Relaxed structures from a DFT study of these cases:
- a Si dangling bond (backed by three Si) with added OH near the interface of Al2O3 on Si(001)
- a Si dangling bond (backed by three Si) near the interface of Al2O3 on Si(001)

They can include metastable forms and reference structures, such as a clean host or a free molecule. Learned potentials proposed many of the starting structures, and made any amorphous part.

A periodic cell (Al54H4O94Si104), relaxed in r2SCAN:
256
Lattice="10.8885 0 0 0 10.8885 0 0.0498 0.3116 31.9149" pbc="T T T"
O 1.454 4.248 0.027
O 4.041 7.096 0.101
Si 8.369 2.579 0.547
Si 0.238 5.296 0.52
Si 5.11 5.922 0.527
Si 6.009 10.431 0.49
Si 7.742 8.765 0.63
Si 10.697 0.44 0.679
Si 2.566 3.193 0.682
Si 3.047 8.257 0.707
Si 6.869 1.338 1.838
Si 1.387 6.964 1.796
Si 6.812 6.976 1.83
Si 1.438 1.553 1.946
Si 9.569 4.166 1.869
Si 9.497 9.697 1.877
Si 4.108 4.342 1.973
Si 4.317 9.681 1.993
Si 5.521 2.843 3.143
Si 2.85 0.161 3.223
Si 8.213 5.594 3.153
Si 0.042 8.317 3.163
Si 8.213 0.139 3.342
Si 0.015 2.859 3.313
Si 2.713 5.664 3.3
Si 5.551 8.272 3.364
Si 6.865 4.221 4.533
Si 1.427 9.678 4.537
Si 4.164 1.543 4.589
Si 1.391 4.252 4.633
Si 9.567 6.961 4.552
Si 9.575 1.504 4.672
Si 4.114 6.962 4.661
Si 6.889 9.645 4.699
Si 5.502 5.566 5.936
Si 0.084 0.129 5.95
Si 5.5 0.164 5.979
Si 2.781 2.882 5.955
Si 8.204 2.896 5.967
Si 0.031 5.619 5.963
Si 2.759 8.343 5.968
Si 8.257 8.288 6.003
Si 1.425 1.504 7.317
Si 6.863 1.525 7.342
Si 4.146 4.232 7.312
Si 9.571 4.25 7.329
Si 6.858 6.925 7.323
Si 1.411 6.972 7.328
Si 4.124 9.689 7.331
Si 9.623 9.672 7.327
Si 2.768 0.148 8.695
Si 8.255 0.151 8.673
Si 0.049 2.865 8.67
Si 5.492 2.89 8.685
Si 2.793 5.6 8.666
Si 8.221 5.594 8.701
Si 0.071 8.331 8.701
Si 5.498 8.311 8.671
Si 4.137 1.516 10.021
Si 1.421 4.234 10.01
Si 9.582 6.986 10.038
Si 6.887 9.671 10.017
Si 9.589 1.512 10.074
Si 6.862 4.234 10.057
Si 4.152 6.946 10.053
Si 1.411 9.684 10.081
Si 5.547 0.183 11.34
Si 0.06 5.611 11.348
Si 2.765 2.859 11.37
Si 8.193 2.861 11.426
Si 5.552 5.618 11.431
Si 2.78 8.303 11.405
Si 8.226 8.325 11.424
Si 0.046 0.147 11.465
Si 4.218 9.69 12.649
Si 4.182 4.181 12.684
Si 9.555 4.294 12.695
Si 1.427 1.531 12.793
Si 6.846 1.487 12.821
Si 1.397 6.932 12.752
Si 6.922 6.97 12.847
Si 9.533 9.687 12.838
Si 10.861 2.953 14.047
Si 2.839 5.532 13.987
Si 2.906 11.014 14.027
Si 10.889 8.264 14.134
Si 5.55 8.428 14.097
Si 5.477 2.871 14.16
Si 8.291 5.574 14.223
Si 8.157 0.151 14.265
Si 4.173 6.97 15.248
Si 1.453 4.223 15.344
Si 1.482 9.663 15.279
Si 9.497 1.669 15.505
Si 6.85 4.2 15.542
Si 4.127 1.491 15.557
Si 9.609 6.952 15.68
Si 6.777 9.692 15.722
Si 0.504 0.616 16.279
Si 2.17 2.318 16.523
Si 5.708 5.912 16.65
Si 2.692 8.136 16.592
Si 0.526 5.817 16.757
Si 7.989 8.114 17.034
Si 5.598 0.44 17.103
Si 7.963 2.728 17.062
O 1.57 7.043 17.146
O 6.864 6.92 17.299
O 6.976 1.381 17.527
H 4.913 5.369 17.768
O 3.596 8.717 17.783
O 0.288 0.213 17.902
O 2.095 2.339 18.183
O 0.443 5.048 18.202
H 0.581 10.184 18.172
O 8.553 8.763 18.397
O 8.295 3.353 18.491
O 5.179 0.385 18.735
Al 1.534 0.806 19.268
Al 1.047 3.605 19.251
Al 7.013 0.882 19.434
O 1.656 9.908 19.398
Al 3.68 8.305 19.463
O 2.49 4.63 19.607
O 5.399 7.626 19.607
O 8.769 0.617 19.655
O 0.364 2.065 19.797
O 5.411 4.701 19.834
Al 1.16 6.018 19.765
O 7.907 5.622 19.868
Al 6.24 6.17 20.032
O 2.264 7.414 20.045
Al 8.658 9.634 19.951
O 10.698 7.191 20.122
Al 7.617 3.785 20.161
O 6.568 2.303 20.321
O 6.903 10.145 20.302
Al 4.4 0.223 20.417
Al 0.882 8.71 20.445
O 2.854 1.065 20.48
Al 3.899 4.418 20.584
O 0.25 4.674 20.571
Al 9.816 1.611 20.67
Al 9.119 6.62 20.718
O 4.268 9.415 20.716
O 10.211 9.636 20.798
Al 5.995 8.723 20.97
O 8.103 8.112 21.093
O 9.055 3.144 21.188
O 4.112 3.02 21.635
O 6.108 6.625 21.788
O 5.23 0.725 21.914
Al 2.759 1.916 22.035
O 3.408 5.487 22.013
O 10.571 0.924 22.094
Al 5.835 2.496 22.073
O 6.911 4.058 22.065
Al 10.436 4.425 22.154
O 9.076 5.683 22.248
O 1.373 9.184 22.165
O 1.49 3.134 22.39
Al 10.636 10.029 22.541
O 6.22 9.137 22.739
Al 4.654 6.462 22.753
O 7.36 1.669 22.913
Al 8.197 8.442 22.894
Al 6.667 10.931 22.914
Al 8.312 3.123 22.988
Al 2.169 4.65 22.988
O 0.717 5.614 23.057
Al 7.216 5.576 23.105
O 9.99 8.299 23.188
O 2.153 0.906 23.33
O 3.987 7.956 23.277
O 8.354 10.214 23.263
Al 2.434 8.749 23.448
Al 0.409 1.814 23.536
O 10.055 3.176 23.473
O 5.286 2.728 23.972
O 5.482 5.57 23.993
Al 10.9 6.99 23.96
O 7.648 7.149 23.967
O 7.934 4.348 24.323
Al 4.984 9.178 24.283
O 10.761 10.795 24.278
O 2.987 4.125 24.436
O 5.737 10.827 24.505
O 1.466 7.825 24.606
Al 4.75 4.203 24.713
O 3.209 9.769 24.72
Al 9.136 10.476 24.853
Al 2.136 0.437 25.085
Al 5.067 1.419 25.092
O 1.028 2.053 25.312
O 10.247 6.154 25.367
Al 8.864 5.058 25.6
O 3.437 1.57 25.7
Al 7.394 7.675 25.655
O 5.707 8.29 25.657
O 8.549 9.042 25.716
Al 2.311 3.154 25.86
O 8.561 0.611 26.193
Al 1.991 8.428 26.229
O 1.441 10.211 26.447
O 4.492 4.34 26.492
O 7.717 6.096 26.455
O 5.869 2.011 26.567
O 1.845 4.909 26.56
O 9.866 4.22 26.819
O 3.466 7.434 26.772
Al 0.276 5.739 26.922
Al 3.39 5.698 27.07
Al 7.351 1.368 27.178
O 0.791 7.513 27.205
Al 5.183 8.108 27.428
Al 8.224 9.747 27.379
O 2.731 2.888 27.738
Al 4.723 2.86 27.682
O 7.242 8.286 27.696
Al 0.406 10.857 27.745
Al 9.668 2.972 27.997
O 9.934 9.719 27.973
O 7.956 2.644 28.179
Al 7.608 6.585 28.181
O 7.046 10.885 28.218
O 10.613 1.515 28.338
O 5.648 6.536 28.267
O 4.674 9.422 28.389
O 9.427 6.886 28.545
Al 10.635 8.127 28.505
O 0.509 5.221 28.689
O 4.426 1.349 28.778
Al 1.902 4.191 28.875
O 3.313 5.274 28.853
O 1.794 10.935 28.934
Al 2.697 1.537 28.951
O 5.596 3.77 28.962
Al 5.449 10.752 29.122
O 7.953 5.217 29.299
Al 4.998 5.393 29.42
Al 7.278 3.63 29.534
Al 9.805 5.402 29.623
O 9.898 3.508 29.687
O 1.641 2.688 29.897
O 0.563 8.574 29.906
Al 10.846 2.07 30.18
Al 1.404 9.938 30.378
O 5.709 10.922 30.838
O 0.393 0.425 31.031
O 5.532 5.551 31.034
O 7.531 3.155 31.157
O 10.287 6.014 31.169
H 8.211 8.703 31.159
H 3.436 2.885 31.517
O 2.635 9.624 31.495
O 9.787 1.985 31.884

A periodic cell (Al54H4O94Si104), relaxed in r2SCAN:
256
Lattice="10.8885 0 0 0 10.8885 0 0.0498 0.3116 31.9149" pbc="T T T"
O 1.439 4.239 0.038
O 4.028 7.095 0.102
Si 8.363 2.582 0.54
Si 0.229 5.294 0.523
Si 5.101 5.924 0.526
Si 6.001 10.428 0.487
Si 7.732 8.761 0.63
Si 10.691 0.446 0.671
Si 2.555 3.186 0.687
Si 3.038 8.256 0.712
Si 6.861 1.338 1.832
Si 1.376 6.962 1.799
Si 6.799 6.974 1.834
Si 9.556 4.166 1.869
Si 9.49 9.697 1.87
Si 1.425 1.549 1.952
Si 4.1 4.339 1.97
Si 4.309 9.679 1.995
Si 5.509 2.838 3.142
Si 2.836 0.154 3.226
Si 8.198 5.59 3.156
Si 0.028 8.314 3.163
Si 8.202 0.135 3.337
Si 10.889 2.855 3.314
Si 2.702 5.658 3.3
Si 5.538 8.268 3.367
Si 6.849 4.215 4.535
Si 1.412 9.672 4.541
Si 4.15 1.538 4.59
Si 1.378 4.247 4.633
Si 9.552 6.957 4.553
Si 9.56 1.498 4.673
Si 4.1 6.956 4.663
Si 6.878 9.642 4.699
Si 5.486 5.559 5.94
Si 0.066 0.123 5.954
Si 5.485 0.158 5.98
Si 2.765 2.875 5.957
Si 8.188 2.888 5.969
Si 0.016 5.612 5.963
Si 2.743 8.334 5.97
Si 8.241 8.282 6.006
Si 1.408 1.496 7.32
Si 6.846 1.518 7.344
Si 4.128 4.225 7.316
Si 9.554 4.242 7.33
Si 6.841 6.919 7.326
Si 1.394 6.964 7.331
Si 4.108 9.681 7.332
Si 9.604 9.665 7.333
Si 2.749 0.137 8.697
Si 8.232 0.142 8.68
Si 0.029 2.857 8.674
Si 5.474 2.881 8.687
Si 2.773 5.589 8.671
Si 8.203 5.585 8.703
Si 0.052 8.321 8.703
Si 5.478 8.302 8.675
Si 4.117 1.504 10.022
Si 1.399 4.225 10.017
Si 9.563 6.975 10.041
Si 6.862 9.663 10.027
Si 9.569 1.5 10.078
Si 6.845 4.224 10.058
Si 4.132 6.936 10.058
Si 1.392 9.671 10.084
Si 5.514 0.171 11.353
Si 2.742 2.841 11.369
Si 8.172 2.849 11.43
Si 0.038 5.603 11.358
Si 5.534 5.606 11.432
Si 2.756 8.287 11.412
Si 8.208 8.316 11.426
Si 0.026 0.132 11.469
Si 4.159 4.165 12.677
Si 9.534 4.281 12.701
Si 4.178 9.68 12.664
Si 1.406 1.514 12.797
Si 6.822 1.476 12.825
Si 1.373 6.922 12.768
Si 6.903 6.962 12.846
Si 9.516 9.671 12.846
Si 10.848 2.937 14.047
Si 2.818 5.506 13.986
Si 5.526 8.416 14.094
Si 2.856 10.989 14.055
Si 5.446 2.858 14.158
Si 8.272 5.567 14.225
Si 10.866 8.254 14.16
Si 8.135 11.025 14.265
Si 4.152 6.95 15.234
Si 1.438 9.648 15.345
Si 1.442 4.191 15.353
Si 9.479 1.659 15.498
Si 6.814 4.204 15.53
Si 4.104 1.47 15.556
Si 9.594 6.925 15.698
Si 6.757 9.674 15.718
Si 0.445 0.588 16.359
Si 2.146 2.274 16.537
Si 2.687 8.11 16.591
Si 5.675 5.909 16.658
Si 0.526 5.788 16.77
Si 7.94 2.75 17.036
Si 7.965 8.095 17.032
Si 5.592 0.432 17.095
O 1.577 7.009 17.165
O 6.829 6.913 17.323
O 6.98 1.379 17.5
O 3.647 8.69 17.734
H 4.869 5.36 17.764
O 0.161 0.27 18.005
O 2.107 2.292 18.197
O 0.46 5.007 18.209
H 10.156 0.488 18.375
O 8.536 8.777 18.38
O 8.256 3.375 18.468
O 5.197 0.4 18.733
Al 1.559 0.729 19.279
Al 1.101 3.577 19.273
Al 7.057 0.911 19.391
O 1.892 9.855 19.414
O 8.855 0.646 19.544
Al 3.531 8.522 19.462
O 2.539 4.624 19.584
O 5.368 7.699 19.644
Al 1.189 6.017 19.745
O 0.407 2.037 19.838
O 5.484 4.725 19.831
O 7.918 5.667 19.845
Al 8.688 9.615 19.94
Al 6.25 6.25 20.009
Al 7.57 3.836 20.141
O 10.711 7.196 20.088
O 2.271 7.416 20.056
O 6.591 2.3 20.314
O 6.971 10.207 20.305
Al 4.433 0.318 20.422
Al 0.91 8.712 20.408
O 2.87 1.114 20.482
Al 3.952 4.446 20.566
O 0.309 4.671 20.579
Al 9.827 1.65 20.687
Al 9.136 6.64 20.697
O 4.286 9.518 20.732
O 10.279 9.694 20.733
Al 5.968 8.815 20.938
O 8.161 8.149 21.075
O 9.05 3.175 21.155
O 4.151 3.046 21.622
O 6.159 6.619 21.789
O 5.257 0.763 21.936
Al 2.791 1.95 22.038
O 3.443 5.507 21.995
O 10.537 0.941 22.12
Al 5.864 2.518 22.085
O 6.925 4.072 22.058
Al 10.46 4.473 22.148
O 1.391 9.193 22.143
O 9.099 5.708 22.228
O 1.524 3.157 22.4
Al 10.667 10.039 22.531
Al 4.688 6.488 22.73
O 6.248 9.164 22.714
O 7.395 1.693 22.915
Al 8.205 8.463 22.877
Al 6.699 10.957 22.922
Al 8.336 3.155 22.965
Al 2.199 4.684 22.976
O 0.745 5.648 23.045
Al 7.228 5.601 23.088
O 10.008 8.319 23.156
O 2.156 0.923 23.307
O 4.012 7.98 23.253
O 8.379 10.231 23.267
O 10.08 3.218 23.443
Al 2.453 8.763 23.429
Al 0.438 1.863 23.512
Al 10.917 7.017 23.948
O 5.304 2.748 23.972
O 5.497 5.596 23.989
O 7.672 7.17 23.957
O 7.955 4.374 24.304
Al 4.998 9.199 24.27
O 10.812 10.771 24.282
O 3.005 4.156 24.431
O 5.757 10.842 24.501
O 1.484 7.846 24.595
Al 4.769 4.228 24.707
O 3.221 9.788 24.699
Al 9.176 10.478 24.852
Al 2.121 0.441 25.061
Al 5.07 1.431 25.083
O 1.031 2.078 25.291
O 10.266 6.172 25.352
Al 8.879 5.08 25.586
Al 7.411 7.692 25.644
O 5.723 8.308 25.642
O 3.434 1.579 25.67
O 8.578 9.048 25.715
Al 2.328 3.162 25.842
O 8.579 0.617 26.184
Al 2.005 8.443 26.221
O 7.731 6.113 26.444
O 1.462 10.223 26.45
O 4.512 4.355 26.486
O 5.872 2.014 26.561
O 1.86 4.914 26.567
O 9.879 4.236 26.804
O 3.481 7.447 26.759
Al 0.289 5.752 26.912
Al 3.41 5.712 27.06
Al 7.363 1.376 27.162
O 0.804 7.525 27.195
Al 5.199 8.124 27.415
Al 8.241 9.76 27.372
O 2.751 2.892 27.721
Al 4.738 2.874 27.678
O 7.251 8.301 27.685
Al 0.423 10.867 27.745
Al 9.679 2.985 27.981
O 9.95 9.732 27.971
O 7.967 2.659 28.159
Al 7.619 6.599 28.171
O 7.062 10.899 28.212
O 10.628 1.529 28.325
O 5.659 6.55 28.259
O 4.686 9.438 28.374
O 9.435 6.902 28.541
Al 10.649 8.139 28.497
O 0.514 5.235 28.68
O 4.441 1.363 28.777
Al 1.912 4.204 28.839
O 3.326 5.284 28.841
Al 2.712 1.551 28.945
O 1.808 10.949 28.938
O 5.611 3.783 28.954
Al 5.462 10.763 29.114
O 7.963 5.23 29.289
Al 5.01 5.406 29.413
Al 7.294 3.639 29.521
Al 9.813 5.415 29.615
O 9.901 3.518 29.674
O 1.649 2.709 29.876
O 0.577 8.585 29.898
Al 10.857 2.086 30.169
Al 1.41 9.951 30.378
O 5.708 10.918 30.834
O 0.397 0.44 31.024
O 5.532 5.563 31.031
O 7.533 3.161 31.146
O 10.287 6.017 31.167
H 8.198 8.694 31.16
H 3.418 2.87 31.523
O 2.629 9.631 31.506
O 9.784 1.992 31.877

A periodic cell (Al54H4O94Si104), relaxed in HSE06:
256
Lattice="10.8885 0 0 0 10.8885 0 0.0498 0.3116 31.9149" pbc="T T T"
O 1.415 4.219 0.092
O 4.011 7.086 0.132
Si 0.212 5.282 0.547
Si 5.09 5.92 0.538
Si 5.994 10.417 0.51
Si 8.36 2.576 0.553
Si 10.685 0.457 0.684
Si 2.536 3.174 0.725
Si 3.019 8.243 0.736
Si 7.723 8.759 0.669
Si 6.857 1.331 1.845
Si 1.363 6.949 1.823
Si 9.54 4.161 1.894
Si 6.784 6.97 1.857
Si 9.486 9.703 1.891
Si 1.41 1.545 1.99
Si 4.096 4.332 1.985
Si 4.295 9.671 2.01
Si 2.83 0.148 3.247
Si 5.506 2.833 3.155
Si 8.185 5.588 3.176
Si 0.021 8.313 3.18
Si 10.876 2.856 3.34
Si 2.699 5.651 3.317
Si 8.197 0.137 3.353
Si 5.527 8.267 3.385
Si 4.147 1.535 4.603
Si 6.842 4.21 4.552
Si 9.545 6.956 4.567
Si 1.407 9.666 4.559
Si 9.551 1.498 4.694
Si 1.373 4.244 4.65
Si 4.093 6.953 4.68
Si 6.872 9.641 4.71
Si 0.062 0.121 5.966
Si 5.482 0.157 5.991
Si 2.762 2.872 5.969
Si 8.181 2.888 5.986
Si 0.012 5.613 5.975
Si 5.481 5.556 5.952
Si 2.738 8.332 5.985
Si 8.236 8.282 6.016
Si 1.406 1.494 7.33
Si 4.125 4.222 7.326
Si 9.553 4.242 7.339
Si 6.839 6.918 7.334
Si 1.391 6.962 7.343
Si 4.106 9.68 7.341
Si 9.601 9.663 7.342
Si 6.842 1.516 7.356
Si 2.749 0.136 8.704
Si 8.232 0.142 8.687
Si 0.029 2.857 8.68
Si 5.472 2.88 8.696
Si 2.773 5.589 8.678
Si 8.203 5.586 8.71
Si 0.051 8.322 8.711
Si 5.478 8.302 8.681
Si 4.116 1.503 10.028
Si 1.4 4.223 10.02
Si 9.564 6.975 10.046
Si 6.864 9.662 10.03
Si 9.571 1.5 10.082
Si 6.845 4.224 10.062
Si 4.133 6.936 10.061
Si 1.394 9.672 10.089
Si 5.518 0.172 11.353
Si 2.743 2.842 11.373
Si 8.174 2.851 11.429
Si 0.043 5.603 11.357
Si 5.536 5.609 11.433
Si 2.759 8.288 11.413
Si 8.21 8.316 11.427
Si 0.03 0.134 11.47
Si 4.162 4.169 12.676
Si 9.539 4.282 12.696
Si 4.183 9.68 12.662
Si 1.409 1.514 12.8
Si 6.825 1.479 12.822
Si 1.379 6.922 12.767
Si 6.907 6.962 12.845
Si 9.52 9.673 12.842
Si 10.851 2.939 14.043
Si 2.824 5.51 13.986
Si 5.531 8.417 14.091
Si 2.865 10.993 14.05
Si 5.452 2.864 14.152
Si 8.281 5.569 14.217
Si 10.872 8.255 14.151
Si 8.141 0.14 14.255
Si 4.163 6.948 15.236
Si 1.443 4.192 15.346
Si 1.449 9.646 15.329
Si 4.111 1.476 15.547
Si 9.484 1.66 15.489
Si 6.826 4.207 15.518
Si 9.604 6.926 15.688
Si 6.769 9.679 15.704
Si 0.458 0.591 16.337
Si 2.149 2.277 16.526
Si 2.691 8.108 16.583
Si 5.696 5.911 16.652
Si 0.532 5.789 16.767
Si 7.947 2.75 17.026
Si 7.979 8.103 17.018
Si 5.61 0.438 17.077
O 1.575 7.014 17.139
O 6.846 6.926 17.295
O 6.996 1.376 17.481
O 3.626 8.692 17.741
H 4.916 5.352 17.77
O 0.184 0.274 17.984
O 2.095 2.295 18.183
O 0.477 5.014 18.21
H 10.181 0.471 18.357
O 8.547 8.779 18.365
O 8.251 3.365 18.462
O 5.215 0.408 18.709
Al 1.563 0.725 19.275
Al 1.105 3.568 19.274
Al 7.075 0.911 19.375
O 1.873 9.846 19.438
O 8.866 0.633 19.537
Al 3.476 8.549 19.464
O 2.532 4.614 19.609
O 5.363 7.68 19.677
O 0.416 2.024 19.841
O 5.469 4.716 19.844
Al 1.177 6.002 19.755
O 7.905 5.648 19.853
Al 8.684 9.6 19.934
Al 6.241 6.233 20.044
Al 7.57 3.82 20.14
O 10.697 7.175 20.101
O 2.247 7.411 20.058
O 6.589 2.286 20.308
O 6.974 10.205 20.285
Al 4.457 0.34 20.396
Al 0.887 8.693 20.422
O 2.885 1.118 20.46
Al 3.945 4.435 20.586
O 0.3 4.65 20.577
Al 9.832 1.634 20.684
Al 9.12 6.624 20.703
O 4.285 9.541 20.695
O 10.263 9.674 20.744
Al 5.953 8.836 20.914
O 9.044 3.153 21.148
O 8.15 8.135 21.068
O 4.151 3.03 21.632
O 6.166 6.574 21.819
O 5.26 0.755 21.928
Al 2.795 1.926 22.033
O 3.442 5.489 22.019
O 10.533 0.921 22.119
Al 5.868 2.503 22.088
O 6.927 4.048 22.063
Al 10.454 4.462 22.146
O 9.095 5.691 22.23
O 1.373 9.165 22.154
O 1.536 3.136 22.409
Al 10.654 10.021 22.539
Al 4.692 6.471 22.746
O 6.235 9.153 22.694
O 7.39 1.677 22.919
Al 8.19 8.444 22.871
Al 6.691 10.943 22.919
Al 8.336 3.138 22.957
Al 2.195 4.664 22.988
O 0.741 5.628 23.046
Al 7.224 5.579 23.096
O 4.007 7.968 23.249
O 9.994 8.3 23.163
O 2.147 0.894 23.292
O 8.363 10.209 23.271
O 10.081 3.198 23.427
Al 2.442 8.738 23.433
Al 0.442 1.846 23.5
Al 10.909 6.999 23.947
O 5.301 2.734 23.981
O 5.493 5.577 24.008
O 7.663 7.156 23.959
O 7.966 4.358 24.303
Al 4.987 9.183 24.268
O 10.796 10.753 24.282
O 2.994 4.155 24.457
O 5.739 10.825 24.489
O 1.478 7.821 24.598
Al 4.763 4.209 24.716
O 3.205 9.761 24.701
Al 9.164 10.452 24.852
Al 2.109 0.419 25.051
Al 5.068 1.414 25.083
O 1.035 2.056 25.278
O 10.277 6.145 25.356
O 3.429 1.55 25.646
Al 8.883 5.067 25.587
Al 7.404 7.679 25.646
O 5.716 8.3 25.642
O 8.575 9.024 25.714
Al 2.341 3.121 25.841
O 8.551 0.578 26.191
Al 2.002 8.426 26.221
O 7.739 6.103 26.443
O 4.521 4.337 26.492
O 1.46 10.209 26.456
O 5.863 1.984 26.571
O 1.863 4.869 26.634
O 9.875 4.221 26.808
O 3.478 7.429 26.76
Al 0.282 5.739 26.924
Al 3.43 5.696 27.069
Al 7.354 1.352 27.179
O 0.801 7.509 27.198
Al 5.205 8.113 27.42
Al 8.236 9.749 27.364
O 2.782 2.854 27.705
Al 4.748 2.859 27.694
O 7.247 8.285 27.675
Al 0.426 10.853 27.757
Al 9.674 2.974 27.989
O 9.946 9.723 27.958
O 7.964 2.64 28.163
Al 7.622 6.587 28.168
O 7.063 10.878 28.23
O 10.628 1.52 28.324
O 5.661 6.535 28.257
O 4.698 9.419 28.388
Al 10.643 8.133 28.492
O 9.431 6.898 28.553
O 0.502 5.23 28.687
O 4.449 1.35 28.803
Al 1.911 4.199 28.762
O 3.337 5.262 28.837
Al 2.72 1.546 28.953
O 5.622 3.772 28.966
O 1.808 10.951 28.951
Al 5.465 10.743 29.136
O 7.967 5.219 29.285
Al 5.016 5.393 29.419
Al 7.307 3.628 29.53
Al 9.814 5.408 29.625
O 9.893 3.505 29.677
O 1.653 2.724 29.842
O 0.562 8.609 29.884
Al 10.873 2.089 30.164
Al 1.403 9.956 30.391
O 5.71 10.895 30.856
O 0.407 0.46 31.041
O 5.518 5.573 31.039
O 7.537 3.165 31.16
O 10.285 5.997 31.182
H 8.194 8.689 31.204
O 2.597 9.61 31.534
H 3.37 2.843 31.551
O 9.783 1.997 31.894
